Relaxed structures from a DFT study of an adlayer of NH2 on Si-terminated PtSi(011) (axes b < a < c)

They can include metastable forms and reference structures, such as a clean host or a free molecule. Learned potentials proposed many of the starting structures, and made any amorphous part.

A slab (H2NPt48Si48), relaxed in rev-vdW-DF2 with the first 48 atoms held:
99
Lattice="13.2958 0 0 -5.9615 11.8844 0 0 0 25" pbc="T T F"
Si 6.135 1.099 6
Si 12.101 1.52 6
Si 1.321 4.07 6
Si 7.286 4.491 6
Si -3.494 7.041 6
Si 2.472 7.462 6
Si 4.988 10.012 6
Si -2.342 10.433 6
Pt 3.877 0.831 6.859
Pt 8.06 2.352 6.859
Pt -0.938 3.802 6.859
Pt 3.245 5.323 6.859
Pt 7.544 6.773 6.859
Pt -1.569 8.294 6.859
Pt 2.729 9.744 6.859
Pt 6.912 11.265 6.859
Pt 10.164 0.376 7.21
Pt 1.167 1.826 7.21
Pt 5.35 3.347 7.21
Pt 9.648 4.797 7.21
Pt 0.535 6.318 7.21
Pt 4.834 7.768 7.21
Pt -4.279 9.289 7.21
Pt 0.019 10.739 7.21
Si 7.906 0.108 8.069
Si 10.422 2.658 8.069
Si 3.091 3.079 8.069
Si 5.607 5.629 8.069
Si -1.723 6.051 8.069
Si 0.793 8.601 8.069
Si 6.758 9.022 8.069
Si -4.021 11.572 8.069
Si 4.608 0.151 9.099
Si 7.124 2.701 9.099
Si -0.206 3.122 9.099
Si 2.31 5.672 9.099
Si 8.275 6.093 9.099
Si -2.505 8.643 9.099
Si 3.461 9.065 9.099
Si 5.977 11.615 9.099
Pt 0.567 0.984 9.958
Pt 4.866 2.433 9.958
Pt 9.049 3.955 9.958
Pt 0.051 5.405 9.958
Pt 4.234 6.926 9.958
Pt 8.533 8.376 9.958
Pt -0.58 9.897 9.958
Pt 3.719 11.347 9.958
Pt 6.953 0.473 10.265
Pt 11.174 1.964 10.259
Pt 2.141 3.443 10.262
Pt 6.363 4.941 10.264
Pt -2.684 6.418 10.272
Pt 1.55 7.909 10.269
Pt 5.808 9.385 10.267
Pt -3.268 10.883 10.265
Si 2.845 1.301 11.119
Si 8.942 1.641 11.122
Si -1.978 4.268 11.092
Si 4.132 4.609 11.124
Si 6.515 7.24 11.123
Si -0.689 7.595 11.106
Si 1.698 10.216 11.12
Si 7.799 10.549 11.119
Si -0.427 1.213 12.281
Si 5.534 1.652 12.29
Si 8.062 4.191 12.296
Si 0.735 4.605 12.284
Si 3.231 7.166 12.289
Si 9.218 7.572 12.289
Si -1.572 10.153 12.282
Si 4.391 10.546 12.286
Pt 10.542 0.968 13.034
Pt 5.729 3.96 13.045
Pt 5.223 8.362 13.043
Pt -3.897 9.886 13.042
Pt 1.544 2.426 13.052
Pt 10.049 5.383 13.105
Pt 0.889 6.913 13.059
Pt 0.404 11.354 13.05
Pt 3.576 0.43 13.197
Pt 7.839 1.896 13.206
Pt -1.243 3.396 13.164
Pt 3.026 4.876 13.208
Pt 7.269 6.368 13.201
Pt -1.782 7.868 13.198
Pt 2.429 9.331 13.194
Pt 6.695 10.806 13.2
Si 9.776 3.124 14.14
Si -0.994 5.708 14.122
Si 0.146 9.104 14.149
Si 1.299 0.161 14.159
Si 3.816 2.721 14.171
Si 4.977 6.116 14.157
Si 7.496 8.657 14.168
Si 2.672 11.624 14.167
N -0.735 5.519 15.8
H -1.188 4.785 16.34
H 0.068 5.93 16.27

A slab (H2NPt48Si48), relaxed in rev-vdW-DF2 with the first 48 atoms held:
99
Lattice="13.2958 0 0 -5.9615 11.8844 0 0 0 25" pbc="T T F"
Si 6.135 1.099 6
Si 12.101 1.52 6
Si 1.321 4.07 6
Si 7.286 4.491 6
Si -3.494 7.041 6
Si 2.472 7.462 6
Si 4.988 10.012 6
Si -2.342 10.433 6
Pt 3.877 0.831 6.859
Pt 8.06 2.352 6.859
Pt -0.938 3.802 6.859
Pt 3.245 5.323 6.859
Pt 7.544 6.773 6.859
Pt -1.569 8.294 6.859
Pt 2.729 9.744 6.859
Pt 6.912 11.265 6.859
Pt 10.164 0.376 7.21
Pt 1.167 1.826 7.21
Pt 5.35 3.347 7.21
Pt 9.648 4.797 7.21
Pt 0.535 6.318 7.21
Pt 4.834 7.768 7.21
Pt -4.279 9.289 7.21
Pt 0.019 10.739 7.21
Si 7.906 0.108 8.069
Si 10.422 2.658 8.069
Si 3.091 3.079 8.069
Si 5.607 5.629 8.069
Si -1.723 6.051 8.069
Si 0.793 8.601 8.069
Si 6.758 9.022 8.069
Si -4.021 11.572 8.069
Si 4.608 0.151 9.099
Si 7.124 2.701 9.099
Si -0.206 3.122 9.099
Si 2.31 5.672 9.099
Si 8.275 6.093 9.099
Si -2.505 8.643 9.099
Si 3.461 9.065 9.099
Si 5.977 11.615 9.099
Pt 0.567 0.984 9.958
Pt 4.866 2.433 9.958
Pt 9.049 3.955 9.958
Pt 0.051 5.405 9.958
Pt 4.234 6.926 9.958
Pt 8.533 8.376 9.958
Pt -0.58 9.897 9.958
Pt 3.719 11.347 9.958
Pt 1.541 7.901 10.244
Pt 6.962 0.46 10.275
Pt 11.178 1.974 10.275
Pt 2.135 3.443 10.26
Pt 6.363 4.961 10.269
Pt -2.676 6.416 10.255
Pt 5.803 9.37 10.306
Pt -3.27 10.891 10.261
Si 2.84 1.308 11.123
Si 8.948 1.636 11.113
Si -1.966 4.278 11.126
Si 4.121 4.624 11.11
Si -0.691 7.593 11.115
Si 7.796 10.555 11.123
Si 6.517 7.251 11.177
Si 1.692 10.19 11.165
Si -0.427 1.252 12.302
Si 5.528 1.65 12.273
Si 8.079 4.223 12.27
Si 0.733 4.639 12.298
Si 3.242 7.183 12.252
Si 9.209 7.605 12.295
Si -1.582 10.166 12.283
Si 4.394 10.613 12.251
Pt 1.557 2.455 13.046
Pt 5.748 3.952 13.004
Pt 10.047 5.425 13.046
Pt 0.921 6.966 13.004
Pt -3.904 9.919 13.045
Pt 10.543 1.015 13.058
Pt 5.242 8.409 13.06
Pt 0.377 11.384 13.076
Pt 3.578 0.451 13.205
Pt 7.834 1.949 13.172
Pt -1.224 3.426 13.21
Pt 3.042 4.896 13.197
Pt 7.28 6.365 13.244
Pt -1.783 7.875 13.204
Pt 6.712 10.856 13.208
Pt 2.429 9.436 13.304
Si 1.31 0.205 14.182
Si 3.832 2.746 14.16
Si 9.786 3.178 14.184
Si -0.98 5.724 14.159
Si 5.027 6.011 14.19
Si 7.53 8.675 14.183
Si 0.124 9.133 14.163
Si 2.654 11.762 14.21
N 3.929 8.853 14.797
H 3.706 8.029 15.37
H 4.281 9.604 15.402

A slab (H8N4Pt48Si48), relaxed in rev-vdW-DF2 with the first 48 atoms held:
108
Lattice="13.2958 0 0 -5.9615 11.8844 0 0 0 25" pbc="T T F"
Si 6.135 1.099 6
Si 12.101 1.52 6
Si 1.321 4.07 6
Si 7.286 4.491 6
Si -3.494 7.041 6
Si 2.472 7.462 6
Si 4.988 10.012 6
Si -2.342 10.433 6
Pt 3.877 0.831 6.859
Pt 8.06 2.352 6.859
Pt -0.938 3.802 6.859
Pt 3.245 5.323 6.859
Pt 7.544 6.773 6.859
Pt -1.569 8.294 6.859
Pt 2.729 9.744 6.859
Pt 6.912 11.265 6.859
Pt 10.164 0.376 7.21
Pt 1.167 1.826 7.21
Pt 5.35 3.347 7.21
Pt 9.648 4.797 7.21
Pt 0.535 6.318 7.21
Pt 4.834 7.768 7.21
Pt -4.279 9.289 7.21
Pt 0.019 10.739 7.21
Si 7.906 0.108 8.069
Si 10.422 2.658 8.069
Si 3.091 3.079 8.069
Si 5.607 5.629 8.069
Si -1.723 6.051 8.069
Si 0.793 8.601 8.069
Si 6.758 9.022 8.069
Si -4.021 11.572 8.069
Si 4.608 0.151 9.099
Si 7.124 2.701 9.099
Si -0.206 3.122 9.099
Si 2.31 5.672 9.099
Si 8.275 6.093 9.099
Si -2.505 8.643 9.099
Si 3.461 9.065 9.099
Si 5.977 11.615 9.099
Pt 0.567 0.984 9.958
Pt 4.866 2.433 9.958
Pt 9.049 3.955 9.958
Pt 0.051 5.405 9.958
Pt 4.234 6.926 9.958
Pt 8.533 8.376 9.958
Pt -0.58 9.897 9.958
Pt 3.719 11.347 9.958
Pt 6.94 0.478 10.275
Pt 11.178 1.965 10.271
Pt 2.126 3.441 10.264
Pt 6.368 4.93 10.274
Pt -2.682 6.408 10.261
Pt 1.545 7.901 10.261
Pt 5.801 9.385 10.268
Pt -3.269 10.876 10.256
Si 2.83 1.294 11.108
Si 8.942 1.651 11.117
Si -1.972 4.269 11.125
Si 4.119 4.621 11.057
Si 6.518 7.247 11.106
Si -0.685 7.565 11.097
Si 1.71 10.213 11.059
Si 7.796 10.552 11.125
Si -0.43 1.212 12.301
Si 5.541 1.629 12.294
Si 8.034 4.201 12.282
Si 0.695 4.602 12.296
Si 3.208 7.165 12.275
Si 9.189 7.596 12.277
Si -1.582 10.131 12.287
Si 4.399 10.552 12.285
Pt 10.011 5.405 13.033
Pt -3.898 9.893 13.049
Pt 10.513 0.97 13.073
Pt 1.559 2.407 13.101
Pt 5.68 3.949 13.057
Pt 3.005 4.883 13.127
Pt 0.878 6.918 13.108
Pt 5.199 8.342 13.075
Pt 2.435 9.34 13.134
Pt 0.41 11.313 13.075
Pt 3.583 0.422 13.184
Pt 7.828 1.928 13.206
Pt -1.244 3.371 13.203
Pt 7.247 6.372 13.188
Pt -1.796 7.831 13.168
Pt 6.681 10.796 13.209
Si 3.809 2.756 14.109
Si 4.973 6.105 14.113
Si 0.178 9.082 14.107
Si 2.654 11.65 14.115
Si 1.291 0.152 14.157
Si 9.766 3.164 14.166
Si -1.019 5.662 14.15
Si 7.488 8.649 14.172
N 4.063 2.673 15.819
N 4.664 6.17 15.797
N -0.028 9.261 15.818
N 2.865 11.406 15.799
H 5.025 2.676 16.16
H -0.455 10.126 16.151
H 4.202 5.384 16.255
H 4.541 7.053 16.286
H -0.376 8.458 16.343
H 2.391 10.629 16.259
H 3.703 11.716 16.285
H 3.478 2.043 16.368

A slab (H8N4Pt48Si48), relaxed in rev-vdW-DF2 with the first 48 atoms held:
108
Lattice="13.2958 0 0 -5.9615 11.8844 0 0 0 25" pbc="T T F"
Si 6.135 1.099 6
Si 12.101 1.52 6
Si 1.321 4.07 6
Si 7.286 4.491 6
Si -3.494 7.041 6
Si 2.472 7.462 6
Si 4.988 10.012 6
Si -2.342 10.433 6
Pt 3.877 0.831 6.859
Pt 8.06 2.352 6.859
Pt -0.938 3.802 6.859
Pt 3.245 5.323 6.859
Pt 7.544 6.773 6.859
Pt -1.569 8.294 6.859
Pt 2.729 9.744 6.859
Pt 6.912 11.265 6.859
Pt 10.164 0.376 7.21
Pt 1.167 1.826 7.21
Pt 5.35 3.347 7.21
Pt 9.648 4.797 7.21
Pt 0.535 6.318 7.21
Pt 4.834 7.768 7.21
Pt -4.279 9.289 7.21
Pt 0.019 10.739 7.21
Si 7.906 0.108 8.069
Si 10.422 2.658 8.069
Si 3.091 3.079 8.069
Si 5.607 5.629 8.069
Si -1.723 6.051 8.069
Si 0.793 8.601 8.069
Si 6.758 9.022 8.069
Si -4.021 11.572 8.069
Si 4.608 0.151 9.099
Si 7.124 2.701 9.099
Si -0.206 3.122 9.099
Si 2.31 5.672 9.099
Si 8.275 6.093 9.099
Si -2.505 8.643 9.099
Si 3.461 9.065 9.099
Si 5.977 11.615 9.099
Pt 0.567 0.984 9.958
Pt 4.866 2.433 9.958
Pt 9.049 3.955 9.958
Pt 0.051 5.405 9.958
Pt 4.234 6.926 9.958
Pt 8.533 8.376 9.958
Pt -0.58 9.897 9.958
Pt 3.719 11.347 9.958
Pt 6.947 0.471 10.271
Pt 11.18 1.965 10.268
Pt 2.126 3.446 10.277
Pt 6.363 4.926 10.261
Pt -2.677 6.413 10.263
Pt 1.546 7.904 10.259
Pt 5.797 9.38 10.263
Pt -3.26 10.869 10.265
Si 2.861 1.298 11.062
Si 8.942 1.648 11.109
Si -1.971 4.271 11.128
Si 4.129 4.619 11.106
Si 6.501 7.235 11.096
Si -0.684 7.575 11.13
Si 1.686 10.206 11.096
Si 7.789 10.563 11.068
Si -0.438 1.229 12.294
Si 5.561 1.61 12.282
Si 8.059 4.195 12.277
Si 0.728 4.591 12.288
Si 3.261 7.151 12.286
Si 9.207 7.577 12.296
Si -1.566 10.108 12.291
Si 4.393 10.534 12.278
Pt 0.927 6.898 13.027
Pt 3.601 0.406 13.123
Pt 10.517 0.966 13.064
Pt 1.57 2.386 13.074
Pt 5.712 3.914 13.053
Pt 10.034 5.403 13.056
Pt 5.226 8.354 13.126
Pt -3.936 9.888 13.057
Pt 6.683 10.822 13.146
Pt 0.424 11.31 13.11
Pt 7.842 1.922 13.205
Pt -1.228 3.387 13.209
Pt 3.03 4.863 13.2
Pt 7.23 6.354 13.164
Pt -1.79 7.833 13.224
Pt 2.44 9.327 13.166
Si 1.336 0.162 14.102
Si 3.818 2.71 14.12
Si 4.953 6.094 14.141
Si 7.483 8.689 14.11
Si 0.158 9.053 14.15
Si 2.67 11.647 14.122
Si 9.779 3.152 14.166
Si -0.987 5.682 14.183
N 1.097 0.281 15.807
N 4.054 2.463 15.802
N 7.77 8.574 15.816
N 2.916 11.461 15.81
H 8.743 8.499 16.117
H 0.773 1.162 16.206
H 4.933 2.723 16.244
H 3.777 11.785 16.245
H 3.613 1.661 16.251
H 2.489 10.686 16.315
H -5.257 11.356 16.291
H 7.178 7.941 16.355

A slab (H8N4Pt48Si48), relaxed in rev-vdW-DF2 with the first 48 atoms held:
108
Lattice="13.2958 0 0 -5.9615 11.8844 0 0 0 25" pbc="T T F"
Si 6.135 1.099 6
Si 12.101 1.52 6
Si 1.321 4.07 6
Si 7.286 4.491 6
Si -3.494 7.041 6
Si 2.472 7.462 6
Si 4.988 10.012 6
Si -2.342 10.433 6
Pt 3.877 0.831 6.859
Pt 8.06 2.352 6.859
Pt -0.938 3.802 6.859
Pt 3.245 5.323 6.859
Pt 7.544 6.773 6.859
Pt -1.569 8.294 6.859
Pt 2.729 9.744 6.859
Pt 6.912 11.265 6.859
Pt 10.164 0.376 7.21
Pt 1.167 1.826 7.21
Pt 5.35 3.347 7.21
Pt 9.648 4.797 7.21
Pt 0.535 6.318 7.21
Pt 4.834 7.768 7.21
Pt -4.279 9.289 7.21
Pt 0.019 10.739 7.21
Si 7.906 0.108 8.069
Si 10.422 2.658 8.069
Si 3.091 3.079 8.069
Si 5.607 5.629 8.069
Si -1.723 6.051 8.069
Si 0.793 8.601 8.069
Si 6.758 9.022 8.069
Si -4.021 11.572 8.069
Si 4.608 0.151 9.099
Si 7.124 2.701 9.099
Si -0.206 3.122 9.099
Si 2.31 5.672 9.099
Si 8.275 6.093 9.099
Si -2.505 8.643 9.099
Si 3.461 9.065 9.099
Si 5.977 11.615 9.099
Pt 0.567 0.984 9.958
Pt 4.866 2.433 9.958
Pt 9.049 3.955 9.958
Pt 0.051 5.405 9.958
Pt 4.234 6.926 9.958
Pt 8.533 8.376 9.958
Pt -0.58 9.897 9.958
Pt 3.719 11.347 9.958
Pt 6.938 0.479 10.277
Pt 11.174 1.957 10.264
Pt 2.132 3.439 10.255
Pt 6.367 4.933 10.273
Pt -2.69 6.41 10.263
Pt 1.549 7.898 10.264
Pt 5.804 9.384 10.27
Pt -3.268 10.882 10.261
Si 2.845 1.297 11.129
Si 8.935 1.654 11.111
Si -1.984 4.267 11.095
Si 4.131 4.594 11.099
Si 6.522 7.242 11.108
Si -0.697 7.592 11.061
Si 1.709 10.216 11.064
Si 7.799 10.55 11.126
Si -0.445 1.207 12.28
Si 5.527 1.647 12.297
Si 8.048 4.203 12.294
Si 0.709 4.601 12.289
Si 3.215 7.152 12.277
Si 9.202 7.591 12.278
Si -1.58 10.15 12.291
Si 4.393 10.538 12.284
Pt 1.53 2.419 13.039
Pt -3.901 9.906 13.049
Pt 10.504 0.958 13.054
Pt 5.706 3.96 13.103
Pt 10.035 5.39 13.112
Pt 0.87 6.908 13.065
Pt -1.797 7.85 13.133
Pt 5.21 8.334 13.063
Pt 2.43 9.328 13.133
Pt 0.412 11.319 13.082
Pt 3.583 0.429 13.22
Pt 7.824 1.925 13.203
Pt -1.258 3.381 13.162
Pt 3.02 4.864 13.176
Pt 7.279 6.378 13.194
Pt 6.677 10.804 13.207
Si 9.756 3.145 14.141
Si -1.012 5.717 14.111
Si 4.996 6.119 14.122
Si 0.174 9.079 14.101
Si 2.651 11.646 14.119
Si 1.294 0.16 14.177
Si 3.806 2.71 14.159
Si 7.5 8.658 14.165
N -0.745 5.617 15.821
N 4.722 6.25 15.808
N -0.089 9.194 15.804
N 2.891 11.392 15.798
H 0.218 5.491 16.137
H -0.494 10.054 16.175
H 4.602 7.149 16.266
H -0.479 8.368 16.267
H 2.392 10.641 16.272
H 3.763 11.647 16.255
H -1.383 5.038 16.369
H 4.387 5.463 16.359

A slab (H8N4Pt48Si48), relaxed in rev-vdW-DF2 with the first 48 atoms held:
108
Lattice="13.2958 0 0 -5.9615 11.8844 0 0 0 25" pbc="T T F"
Si 6.135 1.099 6
Si 12.101 1.52 6
Si 1.321 4.07 6
Si 7.286 4.491 6
Si -3.494 7.041 6
Si 2.472 7.462 6
Si 4.988 10.012 6
Si -2.342 10.433 6
Pt 3.877 0.831 6.859
Pt 8.06 2.352 6.859
Pt -0.938 3.802 6.859
Pt 3.245 5.323 6.859
Pt 7.544 6.773 6.859
Pt -1.569 8.294 6.859
Pt 2.729 9.744 6.859
Pt 6.912 11.265 6.859
Pt 10.164 0.376 7.21
Pt 1.167 1.826 7.21
Pt 5.35 3.347 7.21
Pt 9.648 4.797 7.21
Pt 0.535 6.318 7.21
Pt 4.834 7.768 7.21
Pt -4.279 9.289 7.21
Pt 0.019 10.739 7.21
Si 7.906 0.108 8.069
Si 10.422 2.658 8.069
Si 3.091 3.079 8.069
Si 5.607 5.629 8.069
Si -1.723 6.051 8.069
Si 0.793 8.601 8.069
Si 6.758 9.022 8.069
Si -4.021 11.572 8.069
Si 4.608 0.151 9.099
Si 7.124 2.701 9.099
Si -0.206 3.122 9.099
Si 2.31 5.672 9.099
Si 8.275 6.093 9.099
Si -2.505 8.643 9.099
Si 3.461 9.065 9.099
Si 5.977 11.615 9.099
Pt 0.567 0.984 9.958
Pt 4.866 2.433 9.958
Pt 9.049 3.955 9.958
Pt 0.051 5.405 9.958
Pt 4.234 6.926 9.958
Pt 8.533 8.376 9.958
Pt -0.58 9.897 9.958
Pt 3.719 11.347 9.958
Pt 6.951 0.471 10.263
Pt 11.169 1.965 10.258
Pt 2.127 3.438 10.262
Pt 6.364 4.93 10.265
Pt -2.685 6.418 10.27
Pt 1.55 7.907 10.269
Pt 5.79 9.382 10.265
Pt -3.259 10.872 10.275
Si 2.856 1.303 11.108
Si 8.937 1.636 11.126
Si -1.984 4.268 11.096
Si 4.131 4.597 11.103
Si 6.527 7.237 11.065
Si -0.689 7.594 11.111
Si 1.691 10.214 11.13
Si 7.79 10.562 11.055
Si -0.448 1.214 12.274
Si 5.521 1.669 12.294
Si 8.053 4.177 12.295
Si 0.718 4.599 12.279
Si 3.213 7.162 12.301
Si 9.221 7.572 12.289
Si -1.588 10.154 12.281
Si 4.367 10.534 12.28
Pt 10.53 0.962 13.032
Pt 0.388 11.359 13.041
Pt 1.522 2.395 13.071
Pt 5.706 3.968 13.113
Pt 10.044 5.382 13.103
Pt 7.271 6.361 13.135
Pt 0.878 6.91 13.068
Pt 5.225 8.324 13.053
Pt -3.938 9.884 13.073
Pt 6.68 10.801 13.122
Pt 3.574 0.432 13.197
Pt 7.822 1.903 13.212
Pt -1.248 3.391 13.174
Pt 3.01 4.854 13.174
Pt -1.792 7.881 13.206
Pt 2.423 9.329 13.215
Si 1.305 0.15 14.119
Si -1.013 5.711 14.122
Si 5 6.122 14.113
Si 7.474 8.673 14.101
Si 3.816 2.706 14.151
Si 9.769 3.116 14.154
Si 0.135 9.116 14.168
Si 2.657 11.631 14.174
N 0.972 0.232 15.801
N -0.777 5.537 15.813
N 4.788 6.326 15.82
N 7.689 8.512 15.807
H 4.289 7.156 16.14
H 8.636 8.552 16.182
H 0.81 1.124 16.262
H -1.205 4.775 16.332
H 0.041 5.928 16.274
H 7.128 7.799 16.28
H -5.473 11.34 16.253
H 4.538 5.507 16.377

A slab (H16N8Pt48Si48), relaxed in rev-vdW-DF2 with the first 48 atoms held:
120
Lattice="13.2958 0 0 -5.9615 11.8844 0 0 0 25" pbc="T T F"
Si 6.135 1.099 6
Si 12.101 1.52 6
Si 1.321 4.07 6
Si 7.286 4.491 6
Si -3.494 7.041 6
Si 2.472 7.462 6
Si 4.988 10.012 6
Si -2.342 10.433 6
Pt 3.877 0.831 6.859
Pt 8.06 2.352 6.859
Pt -0.938 3.802 6.859
Pt 3.245 5.323 6.859
Pt 7.544 6.773 6.859
Pt -1.569 8.294 6.859
Pt 2.729 9.744 6.859
Pt 6.912 11.265 6.859
Pt 10.164 0.376 7.21
Pt 1.167 1.826 7.21
Pt 5.35 3.347 7.21
Pt 9.648 4.797 7.21
Pt 0.535 6.318 7.21
Pt 4.834 7.768 7.21
Pt -4.279 9.289 7.21
Pt 0.019 10.739 7.21
Si 7.906 0.108 8.069
Si 10.422 2.658 8.069
Si 3.091 3.079 8.069
Si 5.607 5.629 8.069
Si -1.723 6.051 8.069
Si 0.793 8.601 8.069
Si 6.758 9.022 8.069
Si -4.021 11.572 8.069
Si 4.608 0.151 9.099
Si 7.124 2.701 9.099
Si -0.206 3.122 9.099
Si 2.31 5.672 9.099
Si 8.275 6.093 9.099
Si -2.505 8.643 9.099
Si 3.461 9.065 9.099
Si 5.977 11.615 9.099
Pt 0.567 0.984 9.958
Pt 4.866 2.433 9.958
Pt 9.049 3.955 9.958
Pt 0.051 5.405 9.958
Pt 4.234 6.926 9.958
Pt 8.533 8.376 9.958
Pt -0.58 9.897 9.958
Pt 3.719 11.347 9.958
Pt 6.935 0.468 10.274
Pt 11.178 1.952 10.273
Pt 2.121 3.439 10.274
Pt 6.364 4.923 10.273
Pt -2.694 6.41 10.274
Pt 1.549 7.894 10.273
Pt 5.788 9.381 10.274
Pt -3.265 10.866 10.273
Si 2.85 1.295 11.075
Si 8.935 1.643 11.075
Si -1.964 4.266 11.075
Si 4.121 4.614 11.075
Si 6.517 7.238 11.075
Si -0.693 7.585 11.075
Si 1.703 10.209 11.075
Si 7.788 10.556 11.075
Si -0.448 1.206 12.286
Si 5.52 1.626 12.286
Si 8.034 4.177 12.286
Si 0.706 4.597 12.286
Si 3.219 7.149 12.286
Si 9.187 7.568 12.286
Si -1.595 10.12 12.286
Si 4.373 10.539 12.286
Pt 10.491 0.965 13.09
Pt 1.546 2.382 13.091
Pt 5.677 3.936 13.09
Pt 10.028 5.353 13.091
Pt 0.863 6.907 13.09
Pt 5.213 8.324 13.091
Pt -3.952 9.878 13.09
Pt 0.399 11.295 13.091
Pt 3.581 0.406 13.151
Pt 7.812 1.897 13.151
Pt -1.233 3.377 13.151
Pt 2.998 4.868 13.15
Pt 7.249 6.348 13.151
Pt -1.817 7.84 13.151
Pt 2.434 9.319 13.151
Pt 6.665 10.811 13.15
Si 1.315 0.157 14.119
Si 3.792 2.731 14.119
Si 9.796 3.128 14.119
Si -1.022 5.702 14.119
Si 4.982 6.099 14.119
Si 7.459 8.673 14.119
Si 0.168 9.07 14.119
Si 2.645 11.644 14.119
N 1.058 0.289 15.832
N 4.027 2.563 15.832
N 9.54 3.26 15.832
N -0.788 5.534 15.832
N 4.725 6.231 15.832
N 7.694 8.505 15.832
N -0.089 9.202 15.832
N 2.879 11.476 15.832
H 0.554 1.115 16.158
H 4.991 2.48 16.157
H 9.034 4.084 16.158
H 0.176 5.45 16.157
H 4.22 7.056 16.157
H 8.658 8.422 16.157
H -0.595 10.026 16.158
H 3.843 11.392 16.157
H 3.43 1.874 16.298
H 9.193 2.416 16.297
H -1.386 4.845 16.298
H 4.377 5.389 16.297
H 7.097 7.816 16.298
H -0.436 8.359 16.297
H 2.282 10.788 16.298
H -5.252 11.331 16.297

A slab (H16N8Pt48Si48), relaxed in rev-vdW-DF2 with the first 48 atoms held:
120
Lattice="13.2958 0 0 -5.9615 11.8844 0 0 0 25" pbc="T T F"
Si 6.135 1.099 6
Si 12.101 1.52 6
Si 1.321 4.07 6
Si 7.286 4.491 6
Si -3.494 7.041 6
Si 2.472 7.462 6
Si 4.988 10.012 6
Si -2.342 10.433 6
Pt 3.877 0.831 6.859
Pt 8.06 2.352 6.859
Pt -0.938 3.802 6.859
Pt 3.245 5.323 6.859
Pt 7.544 6.773 6.859
Pt -1.569 8.294 6.859
Pt 2.729 9.744 6.859
Pt 6.912 11.265 6.859
Pt 10.164 0.376 7.21
Pt 1.167 1.826 7.21
Pt 5.35 3.347 7.21
Pt 9.648 4.797 7.21
Pt 0.535 6.318 7.21
Pt 4.834 7.768 7.21
Pt -4.279 9.289 7.21
Pt 0.019 10.739 7.21
Si 7.906 0.108 8.069
Si 10.422 2.658 8.069
Si 3.091 3.079 8.069
Si 5.607 5.629 8.069
Si -1.723 6.051 8.069
Si 0.793 8.601 8.069
Si 6.758 9.022 8.069
Si -4.021 11.572 8.069
Si 4.608 0.151 9.099
Si 7.124 2.701 9.099
Si -0.206 3.122 9.099
Si 2.31 5.672 9.099
Si 8.275 6.093 9.099
Si -2.505 8.643 9.099
Si 3.461 9.065 9.099
Si 5.977 11.615 9.099
Pt 0.567 0.984 9.958
Pt 4.866 2.433 9.958
Pt 9.049 3.955 9.958
Pt 0.051 5.405 9.958
Pt 4.234 6.926 9.958
Pt 8.533 8.376 9.958
Pt -0.58 9.897 9.958
Pt 3.719 11.347 9.958
Pt 6.933 0.467 10.275
Pt 11.178 1.949 10.275
Pt 2.128 3.443 10.269
Pt 6.364 4.931 10.269
Pt -2.696 6.409 10.275
Pt 1.549 7.892 10.275
Pt 5.795 9.385 10.269
Pt -3.265 10.874 10.269
Si 2.85 1.297 11.086
Si 8.935 1.643 11.073
Si -1.965 4.266 11.073
Si 4.122 4.614 11.086
Si 6.517 7.239 11.086
Si -0.694 7.585 11.073
Si 1.703 10.209 11.073
Si 7.789 10.557 11.086
Si -0.454 1.19 12.29
Si 5.507 1.613 12.29
Si 8.028 4.171 12.289
Si 0.703 4.589 12.29
Si 3.214 7.132 12.29
Si 9.175 7.556 12.29
Si -1.601 10.114 12.289
Si 4.37 10.531 12.29
Pt 1.534 2.388 13.049
Pt 5.688 3.927 13.049
Pt 5.201 8.33 13.049
Pt -3.941 9.87 13.049
Pt 10.491 0.945 13.097
Pt 7.811 1.878 13.143
Pt -1.25 3.367 13.144
Pt 10.01 5.345 13.097
Pt 0.863 6.887 13.097
Pt -1.818 7.82 13.144
Pt 2.417 9.309 13.144
Pt 0.381 11.287 13.097
Pt 3.56 0.412 13.189
Pt 3.013 4.853 13.189
Pt 7.228 6.355 13.19
Pt 6.68 10.795 13.189
Si 1.296 0.126 14.132
Si 3.772 2.7 14.132
Si 9.784 3.113 14.117
Si -1.031 5.685 14.117
Si 4.963 6.068 14.132
Si 7.439 8.642 14.132
Si 0.155 9.056 14.117
Si 2.637 11.627 14.117
N 1.052 0.264 15.846
N 4.005 2.545 15.846
N 9.523 3.238 15.83
N -0.803 5.507 15.83
N 4.719 6.206 15.846
N 7.672 8.487 15.846
N -0.106 9.18 15.83
N 2.864 11.449 15.83
H 0.087 0.27 16.177
H 4.443 1.685 16.177
H 8.992 4.048 16.153
H 0.159 5.397 16.154
H 3.754 6.212 16.176
H 8.111 7.627 16.177
H -0.636 9.99 16.154
H 3.826 11.339 16.154
H 1.588 1.005 16.306
H 9.186 2.386 16.289
H 4.426 3.356 16.305
H -1.413 4.825 16.289
H 5.255 6.947 16.306
H -0.442 8.329 16.289
H 8.094 9.299 16.305
H 2.254 10.767 16.288
